Relaxed structures from a DFT study of Ti on Si's site at the Si core of the basal 90° Shockley partial in SiC (P63mc)

They can include metastable forms and reference structures, such as a clean host or a free molecule. Learned potentials proposed many of the starting structures, and made any amorphous part.

The defect in the dipole's cell (C448Si447Ti, charge +2), relaxed in r2SCAN:
896
Lattice="19.5527 -20.1928 -1.5565 17.7566 20.1928 1.5522 0 0 12.3107" pbc="T T T"
C 8.891 -5.502 -0.065
C 17.572 -17.967 -0.011
Si 19.368 -17.342 -0.007
C 19.449 -15.45 -0.009
Si 15.937 -14.795 -0.008
Si 21.241 -14.824 -0.011
C 15.966 -12.908 -0.01
C 21.28 -12.921 -0.013
Si 14.205 -12.274 -0.012
Si 19.51 -12.289 -0.012
Si 24.851 -12.313 -0.02
C 14.203 -10.403 -0.014
C 19.519 -10.397 -0.012
C 24.865 -10.398 -0.015
Si 12.429 -9.788 -0.016
Si 17.741 -9.767 -0.012
Si 23.083 -9.758 -0.013
Si 28.433 -9.767 -0.017
C 12.412 -7.917 -0.021
C 17.721 -7.874 -0.012
C 23.079 -7.843 -0.011
C 28.443 -7.832 -0.012
Si 8.883 -7.349 -0.037
Si 14.172 -7.283 -0.014
Si 19.49 -7.243 -0.011
Si 24.86 -7.202 -0.01
Si 30.238 -7.217 -0.016
C 14.132 -5.406 -0.01
C 19.439 -5.351 -0.009
C 24.837 -5.279 -0.007
C 30.265 -5.292 -0.017
Si 10.646 -4.886 -0.02
Si 5.409 -4.809 -0.022
Si 15.876 -4.749 -0.008
Si 21.202 -4.71 -0.01
Si 32.093 -4.704 -0.008
Si 26.625 -4.618 0.02
C 10.655 -3.055 -0.01
C 5.491 -2.924 -0.019
C 15.778 -2.857 0
C 21.092 -2.811 -0.013
C 32.179 -2.797 -0.008
Si 13.99 -2.254 0.002
Si 3.791 -2.237 0.011
Si 19.266 -2.2 -0.007
Si 24.657 -2.13 0.002
Si 30.408 -2.146 0.012
C 13.789 -0.367 0.027
C 19.062 -0.313 -0.003
C 30.709 -0.259 0.026
C 36.005 -0.305 -0.001
C 26.587 -2.651 0.059
C 4.053 -0.345 0.073
Si 5.933 0.244 0.123
Si 11.992 0.228 0.07
Si 27.197 0.575 0.36
Si 9.407 0.204 1.201
C 8.073 -3.026 1.361
Si 25.091 0.539 1.4
C 8.967 2.095 1.412
C 20.227 -17.98 1.536
Si 22.038 -17.362 1.538
C 22.115 -15.466 1.53
C 16.802 -15.434 1.53
Si 23.918 -14.852 1.522
Si 18.583 -14.808 1.529
C 13.323 -12.882 1.528
C 18.62 -12.913 1.527
C 23.951 -12.939 1.521
Si 16.855 -12.281 1.527
Si 22.176 -12.297 1.525
C 11.548 -10.409 1.524
C 16.858 -10.399 1.526
C 22.19 -10.394 1.526
C 27.539 -10.409 1.521
Si 9.772 -9.801 1.52
Si 15.084 -9.776 1.526
Si 20.407 -9.763 1.527
Si 25.76 -9.759 1.524
C 9.765 -7.94 1.509
C 15.063 -7.894 1.524
C 20.393 -7.862 1.528
C 25.763 -7.831 1.527
Si 11.53 -7.322 1.524
Si 16.824 -7.258 1.527
Si 22.168 -7.228 1.528
Si 27.549 -7.194 1.53
C 6.257 -5.453 1.515
C 11.511 -5.463 1.528
C 16.775 -5.372 1.53
C 22.124 -5.329 1.529
C 27.558 -5.263 1.538
Si 8.03 -4.874 1.456
Si 13.243 -4.787 1.528
Si 18.528 -4.728 1.531
Si 23.895 -4.68 1.53
Si 29.387 -4.668 1.538
C 2.889 -2.87 1.542
C 13.171 -2.896 1.54
C 18.419 -2.833 1.534
C 23.79 -2.779 1.527
C 29.457 -2.765 1.545
Si 6.373 -2.356 1.526
Si 11.398 -2.31 1.525
Si 16.612 -2.218 1.541
Si 21.944 -2.179 1.528
Si 33.131 -2.178 1.538
C 21.714 -0.293 1.522
C 33.373 -0.285 1.521
Si 19.899 0.331 1.535
Si 35.172 0.335 1.535
C 14.384 2.177 1.549
C 19.727 2.221 1.538
C 24.916 2.383 1.542
Si 5.18 2.796 1.545
Si 10.752 2.756 1.514
Si 16.152 2.822 1.544
Si 21.463 2.871 1.536
C 5.246 4.697 1.535
C 10.687 4.659 1.53
C 16.067 4.712 1.54
C 21.395 4.752 1.539
C 31.916 4.777 1.546
Si 7.054 5.306 1.508
Si 12.468 5.314 1.538
Si 17.834 5.357 1.54
Si 23.139 5.415 1.545
Si 28.424 5.466 1.547
C 7.075 7.229 1.526
C 12.443 7.225 1.539
C 17.797 7.251 1.541
C 23.117 7.288 1.541
C 28.424 7.324 1.539
Si 10.653 7.85 1.537
Si 16.011 7.869 1.541
Si 21.338 7.894 1.54
Si 26.649 7.924 1.542
C 10.657 9.771 1.541
C 16.007 9.764 1.543
C 21.328 9.768 1.54
C 26.643 9.78 1.534
Si 14.229 10.399 1.543
Si 19.556 10.399 1.542
Si 24.866 10.39 1.537
C 14.252 12.307 1.546
C 19.572 12.288 1.544
C 24.866 12.254 1.533
Si 16.042 12.927 1.547
Si 21.347 12.902 1.541
C 21.39 14.783 1.543
Si 27.67 -2.095 1.596
C 11.158 -0.421 1.592
C 1.342 -0.317 1.554
C 16.4 -0.332 1.559
Si 3.152 0.303 1.569
Si 14.572 0.285 1.583
Si 29.949 0.397 1.574
C 3.349 2.195 1.552
C 30.08 2.286 1.568
Si 31.859 2.896 1.553
Si 26.655 3.015 1.597
C 26.661 4.857 1.565
C 16.097 14.823 1.55
Si 17.895 15.449 1.55
C 18.004 17.346 1.557
Si 16.259 17.992 1.556
C 28.169 -0.232 1.721
C 6.745 -0.521 1.759
C 8.277 -0.526 2.471
Si 8.809 -2.356 2.905
Si 8.883 -7.336 3.043
C 8.88 -5.477 3.018
Si 10.619 -4.83 3.048
Si 24.69 -2.124 3.038
C 24.423 -0.236 2.989
Si 22.559 0.366 3.042
Si 7.941 2.718 2.971
C 7.952 4.641 3.025
C 17.57 -17.966 3.071
Si 19.365 -17.341 3.073
C 19.448 -15.449 3.069
Si 15.949 -14.781 3.069
Si 21.239 -14.823 3.067
C 15.973 -12.899 3.067
C 21.279 -12.921 3.064
Si 14.208 -12.275 3.068
Si 19.509 -12.288 3.067
Si 24.853 -12.315 3.057
C 14.205 -10.405 3.066
C 19.519 -10.396 3.067
C 24.866 -10.4 3.062
Si 12.431 -9.792 3.062
Si 17.741 -9.768 3.066
Si 23.083 -9.759 3.065
Si 28.433 -9.766 3.062
C 12.418 -7.926 3.058
C 17.721 -7.875 3.067
C 23.077 -7.845 3.066
C 28.442 -7.831 3.069
Si 14.174 -7.284 3.062
Si 19.489 -7.243 3.067
Si 24.858 -7.205 3.067
Si 30.237 -7.215 3.075
C 14.135 -5.407 3.063
C 19.439 -5.351 3.069
C 24.835 -5.287 3.066
C 30.265 -5.293 3.085
Si 5.41 -4.815 3.064
Si 15.875 -4.747 3.069
Si 21.202 -4.71 3.068
Si 32.093 -4.704 3.077
Si 26.623 -4.629 3.068
C 5.496 -2.938 3.073
C 10.577 -2.936 3.055
C 15.775 -2.854 3.077
C 21.092 -2.813 3.069
C 32.186 -2.805 3.084
C 26.579 -2.688 3.061
Si 3.785 -2.246 3.082
Si 13.981 -2.248 3.084
Si 19.268 -2.2 3.073
Si 30.423 -2.12 3.083
C 13.704 -0.366 3.139
C 3.97 -0.349 3.113
C 19.066 -0.315 3.073
C 30.828 -0.253 3.052
C 36.004 -0.303 3.085
Si 5.765 0.241 3.147
Si 0.507 0.321 3.099
Si 17.253 0.312 3.085
Si 32.576 0.36 3.069
C 6.066 2.131 3.068
C 11.663 2.119 3.086
C 17.073 2.204 3.08
C 22.354 2.249 3.074
C 32.707 2.252 3.083
C 27.523 2.385 3.133
Si 13.453 2.781 3.088
Si 18.823 2.845 3.076
Si 24.062 2.939 3.091
Si 34.487 2.872 3.082
Si 29.277 3.01 3.095
C 13.377 4.68 3.079
C 18.741 4.731 3.077
C 24.028 4.805 3.091
C 29.296 4.855 3.081
Si 9.757 5.277 3.064
Si 15.155 5.335 3.08
Si 20.495 5.379 3.077
Si 31.07 5.441 3.083
Si 25.775 5.461 3.096
C 9.757 7.207 3.074
C 15.122 7.238 3.08
C 20.462 7.265 3.078
C 25.767 7.32 3.084
Si 7.976 7.859 3.068
Si 13.332 7.858 3.08
Si 18.68 7.881 3.079
Si 23.99 7.915 3.08
Si 29.31 7.925 3.08
C 13.332 9.766 3.082
C 18.672 9.766 3.08
C 23.982 9.776 3.076
Si 11.554 10.413 3.081
Si 16.898 10.399 3.082
Si 22.209 10.397 3.078
C 11.57 12.34 3.085
C 16.919 12.297 3.084
C 22.216 12.274 3.079
Si 13.37 12.944 3.085
Si 18.7 12.919 3.084
Si 23.99 12.873 3.072
C 13.415 14.846 3.089
C 18.754 14.808 3.087
Si 20.54 15.429 3.085
Si 15.228 15.462 3.09
C 15.333 17.362 3.094
Si 18.913 17.979 3.097
Si 11.822 0.219 3.187
Si 27.877 0.58 3.426
Si 8.34 0.214 4.293
C 8.058 -3.005 4.495
Si 29.974 0.545 4.486
C 8.795 2.082 4.502
C 20.222 -17.979 4.613
Si 22.034 -17.359 4.614
C 22.114 -15.464 4.605
C 16.798 -15.437 4.608
Si 23.916 -14.851 4.597
Si 18.581 -14.81 4.609
C 13.318 -12.892 4.606
C 18.619 -12.914 4.606
C 23.95 -12.939 4.597
Si 16.854 -12.282 4.607
Si 22.176 -12.297 4.602
C 11.548 -10.41 4.602
C 16.858 -10.399 4.607
C 22.19 -10.395 4.604
C 27.538 -10.411 4.598
Si 9.773 -9.802 4.595
Si 15.083 -9.776 4.605
Si 20.408 -9.763 4.605
Si 25.76 -9.759 4.601
C 9.766 -7.942 4.582
C 15.063 -7.893 4.604
C 20.394 -7.86 4.606
C 25.761 -7.831 4.605
Si 11.529 -7.32 4.588
Si 16.824 -7.257 4.606
Si 22.17 -7.226 4.606
Si 27.545 -7.189 4.608
C 6.258 -5.46 4.596
C 11.509 -5.457 4.581
C 16.775 -5.372 4.608
C 22.13 -5.323 4.606
C 27.537 -5.249 4.617
Si 8.022 -4.865 4.555
Si 13.249 -4.798 4.602
Si 18.528 -4.728 4.608
Si 23.905 -4.672 4.604
Si 29.342 -4.618 4.609
C 2.891 -2.864 4.623
C 13.185 -2.918 4.612
C 18.418 -2.833 4.611
C 23.822 -2.758 4.599
C 29.338 -2.633 4.608
Si 11.417 -2.364 4.625
Si 6.377 -2.297 4.609
Si 16.614 -2.218 4.615
Si 21.958 -2.175 4.602
Si 33.135 -2.179 4.615
C 1.355 -0.316 4.649
C 16.414 -0.332 4.622
C 21.729 -0.29 4.586
C 33.365 -0.286 4.621
Si 14.598 0.287 4.639
Si 19.904 0.331 4.605
Si 35.164 0.337 4.626
Si 25.115 0.403 4.581
C 3.363 2.189 4.637
C 14.4 2.18 4.622
C 19.723 2.221 4.614
C 24.951 2.294 4.62
C 30.135 2.392 4.621
Si 10.682 2.683 4.598
Si 5.2 2.782 4.629
Si 16.161 2.825 4.619
Si 21.456 2.871 4.61
Si 31.893 2.939 4.621
Si 26.653 2.997 4.644
C 10.654 4.619 4.609
C 5.252 4.687 4.616
C 16.072 4.713 4.618
C 21.391 4.753 4.615
C 26.656 4.846 4.636
C 31.936 4.807 4.62
Si 7.062 5.292 4.587
Si 12.451 5.294 4.615
Si 17.837 5.358 4.617
Si 23.132 5.428 4.616
Si 28.421 5.459 4.626
C 7.078 7.221 4.603
C 12.435 7.214 4.617
C 17.799 7.252 4.618
C 23.112 7.297 4.617
C 28.422 7.32 4.621
Si 10.651 7.851 4.614
Si 16.012 7.87 4.618
Si 21.335 7.897 4.617
Si 26.649 7.928 4.619
C 10.657 9.771 4.618
C 16.007 9.765 4.62
C 21.326 9.771 4.617
C 26.643 9.781 4.612
Si 14.23 10.401 4.62
Si 19.555 10.4 4.619
Si 24.867 10.393 4.614
C 14.252 12.309 4.624
C 19.571 12.288 4.622
C 24.867 12.259 4.61
Si 16.042 12.928 4.624
Si 21.346 12.902 4.619
C 16.097 14.823 4.628
C 21.389 14.781 4.622
Si 17.895 15.45 4.628
C 18.006 17.349 4.635
Si 16.259 17.993 4.636
Si 27.391 -2.082 4.653
C 6.594 -0.402 4.689
Si 3.179 0.298 4.671
C 11.027 -0.534 4.835
C 26.877 -0.238 4.759
C 9.485 -0.554 5.512
Si 8.976 -2.385 5.97
C 19.447 -15.451 6.148
Si 15.934 -14.797 6.146
Si 21.239 -14.825 6.146
C 15.964 -12.91 6.144
C 21.279 -12.922 6.143
Si 14.202 -12.279 6.145
Si 19.509 -12.29 6.145
Si 24.851 -12.313 6.135
C 14.202 -10.407 6.143
C 19.519 -10.397 6.144
C 24.864 -10.399 6.14
Si 12.429 -9.789 6.14
Si 17.741 -9.768 6.145
Si 23.082 -9.759 6.142
Si 28.433 -9.768 6.138
C 12.412 -7.917 6.135
C 17.722 -7.874 6.145
C 23.076 -7.845 6.144
C 28.442 -7.834 6.143
Si 8.883 -7.349 6.118
Si 14.172 -7.283 6.142
Si 19.49 -7.243 6.145
Si 24.857 -7.206 6.144
Si 30.236 -7.215 6.137
C 8.891 -5.502 6.091
C 14.132 -5.406 6.145
C 19.44 -5.35 6.146
C 24.831 -5.288 6.149
C 30.262 -5.293 6.134
Si 10.646 -4.885 6.135
Si 5.41 -4.809 6.134
Si 15.876 -4.749 6.148
Si 21.203 -4.708 6.145
Si 32.086 -4.697 6.145
C 10.655 -3.055 6.145
C 5.491 -2.924 6.137
C 21.095 -2.809 6.143
C 32.163 -2.788 6.143
Si 19.269 -2.199 6.149
Si 30.385 -2.117 6.126
C 24.295 -0.249 6.125
C 30.647 -0.223 6.085
Si 22.51 0.363 6.14
Si 32.501 0.371 6.132
C 11.69 2.121 6.141
C 22.344 2.251 6.148
Si 7.952 2.722 6.09
Si 24.047 2.954 6.135
C 7.956 4.645 6.125
C 24.023 4.814 6.148
Si 9.758 5.28 6.144
Si 7.976 7.859 6.145
C 17.563 -17.967 6.15
Si 19.363 -17.343 6.152
Si 26.619 -4.638 6.174
C 15.778 -2.858 6.154
C 26.568 -2.698 6.223
Si 13.99 -2.254 6.157
Si 3.791 -2.237 6.168
Si 24.659 -2.126 6.167
C 13.789 -0.367 6.181
C 4.053 -0.345 6.229
C 19.07 -0.313 6.152
C 35.997 -0.304 6.166
Si 11.992 0.228 6.225
Si 0.494 0.323 6.176
Si 17.245 0.312 6.165
C 6.097 2.141 6.184
C 17.071 2.203 6.161
C 32.692 2.253 6.159
C 27.498 2.368 6.197
Si 13.465 2.793 6.152
Si 18.822 2.844 6.156
Si 34.48 2.868 6.162
Si 29.27 2.959 6.164
C 13.382 4.687 6.154
C 18.741 4.73 6.156
C 29.285 4.821 6.165
Si 15.158 5.338 6.155
Si 20.495 5.379 6.155
Si 31.062 5.428 6.158
Si 25.769 5.47 6.16
C 9.758 7.209 6.151
C 15.123 7.239 6.156
C 20.462 7.265 6.157
C 25.765 7.324 6.158
Si 13.333 7.857 6.155
Si 18.68 7.881 6.157
Si 23.988 7.916 6.156
Si 29.31 7.924 6.158
C 13.334 9.763 6.157
C 18.671 9.766 6.159
C 23.981 9.777 6.153
Si 11.556 10.409 6.158
Si 16.897 10.399 6.16
Si 22.208 10.397 6.156
C 11.575 12.329 6.162
C 16.918 12.298 6.163
C 22.216 12.273 6.157
Si 13.371 12.943 6.164
Si 18.7 12.92 6.162
Si 23.991 12.87 6.151
C 13.419 14.845 6.169
C 18.754 14.81 6.166
Si 20.541 15.432 6.164
Si 15.229 15.462 6.168
C 15.336 17.362 6.173
Si 18.914 17.98 6.178
Si 5.933 0.244 6.279
Si 27.221 0.557 6.413
Si 9.407 0.204 7.356
C 8.073 -3.026 7.517
Si 8.03 -4.874 7.611
Si 25.07 0.576 7.618
C 8.967 2.095 7.568
C 20.224 -17.981 7.692
Si 22.037 -17.363 7.694
C 22.114 -15.467 7.686
C 16.793 -15.439 7.685
Si 23.917 -14.853 7.677
Si 18.577 -14.811 7.685
C 13.316 -12.9 7.684
C 18.617 -12.916 7.683
C 23.951 -12.94 7.676
Si 16.851 -12.286 7.683
Si 22.176 -12.298 7.681
C 11.548 -10.412 7.68
C 16.857 -10.403 7.682
C 22.19 -10.395 7.682
C 27.539 -10.41 7.676
Si 9.773 -9.803 7.676
Si 15.083 -9.778 7.681
Si 20.407 -9.764 7.683
Si 25.76 -9.76 7.679
C 9.765 -7.941 7.664
C 15.063 -7.896 7.68
C 20.393 -7.862 7.684
C 25.762 -7.833 7.682
Si 11.53 -7.323 7.679
Si 16.824 -7.258 7.683
Si 22.168 -7.229 7.683
Si 27.549 -7.199 7.686
C 6.257 -5.454 7.67
C 11.511 -5.463 7.683
C 16.775 -5.372 7.686
C 22.123 -5.329 7.685
C 27.558 -5.271 7.695
Si 13.243 -4.787 7.683
Si 18.528 -4.728 7.685
Si 23.894 -4.681 7.686
Si 29.387 -4.674 7.685
C 2.888 -2.87 7.698
C 13.17 -2.897 7.696
C 18.418 -2.833 7.688
C 23.789 -2.776 7.69
C 29.454 -2.77 7.686
Si 6.374 -2.356 7.681
Si 11.398 -2.31 7.68
Si 16.611 -2.217 7.695
Si 21.942 -2.177 7.688
Si 33.113 -2.175 7.688
Si 27.663 -2.138 7.712
C 11.158 -0.421 7.747
C 1.341 -0.317 7.711
C 16.399 -0.331 7.712
C 21.714 -0.29 7.688
C 33.317 -0.279 7.689
Si 3.151 0.303 7.726
Si 14.572 0.285 7.737
Si 19.896 0.332 7.695
Si 35.145 0.337 7.697
Si 29.934 0.396 7.674
C 3.349 2.194 7.709
C 14.384 2.177 7.704
C 19.726 2.222 7.695
C 30.072 2.275 7.697
C 24.895 2.412 7.692
Si 5.18 2.796 7.7
Si 10.752 2.756 7.67
Si 16.152 2.822 7.699
Si 21.46 2.875 7.69
Si 31.854 2.894 7.697
Si 26.629 3.054 7.697
C 5.245 4.697 7.691
C 10.687 4.659 7.685
C 16.068 4.712 7.696
C 21.395 4.754 7.696
C 31.911 4.772 7.698
C 26.653 4.877 7.706
Si 7.054 5.306 7.663
Si 12.468 5.314 7.693
Si 17.835 5.357 7.695
Si 23.138 5.418 7.697
Si 28.424 5.461 7.699
C 7.075 7.229 7.681
C 12.443 7.225 7.695
C 17.798 7.251 7.696
C 23.117 7.29 7.697
C 28.425 7.319 7.698
Si 10.653 7.85 7.692
Si 16.011 7.87 7.696
Si 21.337 7.895 7.696
Si 26.649 7.924 7.698
C 10.658 9.771 7.696
C 16.006 9.764 7.698
C 21.328 9.769 7.695
C 26.644 9.78 7.69
Si 14.229 10.399 7.698
Si 19.556 10.399 7.697
Si 24.866 10.39 7.692
C 14.252 12.308 7.703
C 19.572 12.289 7.699
C 24.866 12.254 7.688
Si 16.042 12.928 7.703
Si 21.347 12.902 7.697
C 16.096 14.824 7.707
C 21.39 14.783 7.698
Si 17.894 15.45 7.706
C 18.002 17.347 7.714
Si 16.256 17.993 7.713
C 28.184 -0.268 7.751
C 6.746 -0.521 7.914
C 8.278 -0.526 8.627
Si 8.809 -2.356 9.06
Si 27.325 0.574 9.128
Si 7.941 2.718 9.127
C 17.561 -17.968 9.225
Si 19.361 -17.342 9.228
C 19.444 -15.451 9.224
Si 15.935 -14.796 9.224
Si 21.237 -14.824 9.222
C 15.966 -12.91 9.223
C 21.278 -12.921 9.22
Si 14.203 -12.282 9.223
Si 19.507 -12.29 9.222
Si 24.853 -12.315 9.213
C 14.204 -10.41 9.22
C 19.518 -10.397 9.222
C 24.866 -10.4 9.218
Si 12.431 -9.794 9.217
Si 17.74 -9.769 9.221
Si 23.084 -9.76 9.22
Si 28.433 -9.767 9.218
C 12.419 -7.927 9.213
C 17.72 -7.876 9.222
C 23.078 -7.845 9.222
C 28.443 -7.832 9.227
Si 8.883 -7.336 9.199
Si 14.174 -7.284 9.217
Si 19.489 -7.244 9.223
Si 24.86 -7.206 9.221
Si 30.237 -7.218 9.23
C 8.88 -5.478 9.174
C 14.135 -5.407 9.218
C 19.438 -5.352 9.225
C 24.837 -5.286 9.222
C 30.264 -5.292 9.239
Si 5.41 -4.815 9.22
Si 10.619 -4.83 9.203
Si 15.875 -4.747 9.225
Si 21.2 -4.711 9.223
Si 32.091 -4.704 9.231
Si 26.626 -4.633 9.222
C 5.496 -2.938 9.228
C 10.577 -2.936 9.21
C 15.774 -2.854 9.232
C 21.086 -2.815 9.224
C 32.176 -2.798 9.24
C 26.59 -2.675 9.217
Si 3.786 -2.247 9.237
Si 13.981 -2.248 9.239
Si 19.263 -2.2 9.228
Si 24.687 -2.136 9.203
Si 30.409 -2.139 9.223
C 19.055 -0.315 9.227
C 30.713 -0.256 9.212
C 35.993 -0.304 9.238
C 24.416 -0.238 9.197
Si 17.248 0.312 9.239
Si 22.532 0.373 9.218
Si 32.51 0.369 9.247
C 6.066 2.131 9.223
C 11.663 2.119 9.241
C 17.072 2.204 9.236
C 32.679 2.249 9.24
C 22.352 2.254 9.235
C 27.469 2.379 9.238
Si 13.452 2.781 9.244
Si 18.821 2.847 9.232
Si 29.265 2.943 9.23
Si 34.471 2.867 9.24
Si 24.053 2.956 9.244
C 7.952 4.641 9.181
C 13.377 4.68 9.234
C 18.741 4.731 9.233
C 24.026 4.813 9.25
C 29.28 4.806 9.238
Si 9.757 5.277 9.219
Si 15.155 5.335 9.236
Si 20.495 5.38 9.234
Si 31.058 5.418 9.238
C 9.757 7.207 9.229
C 15.122 7.238 9.235
C 20.462 7.265 9.234
C 25.767 7.319 9.241
Si 7.977 7.859 9.224
Si 13.332 7.858 9.236
Si 18.68 7.881 9.235
Si 23.989 7.914 9.236
Si 29.309 7.921 9.236
C 13.332 9.766 9.237
C 18.671 9.767 9.236
C 23.982 9.775 9.232
Si 11.553 10.413 9.235
Si 16.898 10.399 9.237
Si 22.209 10.396 9.234
C 11.569 12.341 9.239
C 16.919 12.298 9.24
C 22.217 12.274 9.234
Si 13.368 12.946 9.24
Si 18.7 12.919 9.239
Si 23.991 12.873 9.227
C 18.754 14.809 9.243
C 13.411 14.851 9.243
Si 20.54 15.429 9.24
Si 15.224 15.466 9.244
C 15.321 17.368 9.249
C 13.704 -0.366 9.294
C 3.971 -0.349 9.267
Si 5.766 0.241 9.302
Si 11.822 0.22 9.342
Si 0.502 0.321 9.253
Si 25.774 5.463 9.252
Si 18.912 17.98 9.253
Si 8.34 0.214 10.448
C 9.766 -7.943 10.737
Si 11.529 -7.321 10.743
C 11.509 -5.458 10.736
Si 8.022 -4.865 10.71
C 8.059 -3.005 10.65
C 21.699 -0.294 10.741
C 8.795 2.082 10.658
Si 7.062 5.292 10.743
C 20.224 -17.979 10.764
Si 22.035 -17.359 10.767
C 22.114 -15.464 10.759
C 16.794 -15.439 10.763
Si 23.917 -14.851 10.752
Si 18.579 -14.811 10.763
C 13.319 -12.896 10.762
C 18.617 -12.916 10.761
C 23.95 -12.939 10.752
Si 16.852 -12.285 10.761
Si 22.176 -12.297 10.757
C 11.548 -10.412 10.756
C 16.857 -10.402 10.76
C 22.19 -10.394 10.759
C 27.538 -10.411 10.754
Si 9.773 -9.804 10.751
Si 15.083 -9.776 10.758
Si 20.408 -9.763 10.76
Si 25.76 -9.759 10.757
C 15.062 -7.893 10.758
C 20.394 -7.86 10.761
C 25.762 -7.829 10.761
Si 16.824 -7.258 10.76
Si 22.17 -7.227 10.761
Si 27.546 -7.189 10.765
C 6.258 -5.46 10.752
C 16.774 -5.372 10.763
C 22.129 -5.325 10.761
C 27.54 -5.24 10.774
Si 13.249 -4.798 10.757
Si 18.527 -4.728 10.764
Si 23.904 -4.677 10.759
Si 29.35 -4.632 10.769
C 2.891 -2.864 10.777
C 13.185 -2.918 10.767
C 18.416 -2.834 10.767
C 23.816 -2.768 10.752
C 29.359 -2.632 10.773
Si 11.417 -2.364 10.78
Si 6.378 -2.297 10.764
Si 16.612 -2.218 10.771
Si 21.948 -2.178 10.756
Si 33.132 -2.179 10.771
Si 27.448 -2.094 10.796
C 6.594 -0.402 10.844
C 1.356 -0.317 10.799
C 16.411 -0.332 10.778
C 33.345 -0.287 10.772
C 27.205 -0.18 10.838
Si 3.179 0.298 10.824
Si 14.597 0.287 10.795
Si 19.887 0.331 10.759
Ti 29.635 0.331 10.793
Si 35.156 0.335 10.777
Si 25.106 0.442 10.77
C 3.363 2.188 10.791
C 14.399 2.18 10.777
C 19.721 2.222 10.77
C 24.954 2.303 10.78
C 30.075 2.305 10.785
Si 10.683 2.683 10.753
Si 5.2 2.781 10.784
Si 16.16 2.825 10.775
Si 21.455 2.875 10.772
Si 31.852 2.899 10.779
Si 26.659 2.992 10.818
C 10.654 4.618 10.765
C 5.253 4.687 10.771
C 16.072 4.714 10.773
C 21.392 4.755 10.773
C 26.659 4.835 10.789
C 31.914 4.777 10.778
Si 12.451 5.294 10.77
Si 17.837 5.359 10.773
Si 23.132 5.429 10.778
Si 28.425 5.445 10.784
C 7.078 7.221 10.759
C 12.435 7.214 10.772
C 17.799 7.252 10.773
C 23.113 7.296 10.775
C 28.424 7.308 10.775
Si 10.651 7.85 10.769
Si 16.012 7.87 10.774
Si 21.335 7.897 10.774
Si 26.651 7.921 10.777
C 10.657 9.771 10.773
C 16.007 9.765 10.775
C 21.326 9.77 10.773
C 26.644 9.776 10.768
Si 14.23 10.401 10.775
Si 19.555 10.4 10.775
Si 24.868 10.39 10.77
C 14.251 12.31 10.778
C 19.571 12.288 10.777
C 24.868 12.257 10.765
Si 16.042 12.929 10.778
Si 21.346 12.901 10.775
C 16.095 14.825 10.781
C 21.389 14.781 10.777
Si 17.894 15.451 10.782
C 18.001 17.35 10.79
Si 16.253 17.993 10.789
C 11.028 -0.534 10.99
C 9.485 -0.554 11.667
Si 8.976 -2.385 12.125
C 24.278 -0.265 12.249
Si 7.952 2.722 12.246
Si 0.499 0.322 12.325
Si 17.241 0.311 12.321
Si 22.498 0.357 12.277
Si 32.522 0.369 12.303
C 6.097 2.141 12.339
C 11.69 2.121 12.296
C 17.069 2.203 12.316
C 22.35 2.248 12.302
C 32.681 2.249 12.317
Si 13.465 2.793 12.307
Si 18.821 2.844 12.312
Si 29.263 2.948 12.346
Si 34.475 2.867 12.317
Si 24.056 2.95 12.313
C 7.956 4.645 12.28
C 13.382 4.687 12.31
C 18.74 4.73 12.312
C 24.027 4.809 12.308
C 29.29 4.814 12.324
Si 9.758 5.28 12.299
Si 15.158 5.338 12.31
Si 20.494 5.379 12.312
Si 31.061 5.423 12.318
Si 25.778 5.454 12.328
C 9.758 7.209 12.306
C 15.123 7.239 12.312
C 20.462 7.265 12.312
C 25.768 7.313 12.315
Si 7.977 7.859 12.301
Si 13.333 7.857 12.31
Si 18.68 7.881 12.313
Si 23.991 7.912 12.313
Si 29.31 7.922 12.312
C 13.334 9.764 12.312
C 18.671 9.766 12.314
C 23.983 9.774 12.309
Si 11.556 10.408 12.313
Si 16.897 10.399 12.315
Si 22.209 10.395 12.311
C 11.575 12.33 12.318
C 16.918 12.298 12.317
C 22.217 12.272 12.312
Si 13.372 12.942 12.319
Si 18.7 12.92 12.316
Si 23.991 12.87 12.306
C 13.419 14.846 12.322
C 18.754 14.81 12.32
Si 20.541 15.432 12.318
Si 15.229 15.463 12.323
C 15.333 17.363 12.328
Si 18.914 17.98 12.332
C 27.505 2.378 12.37
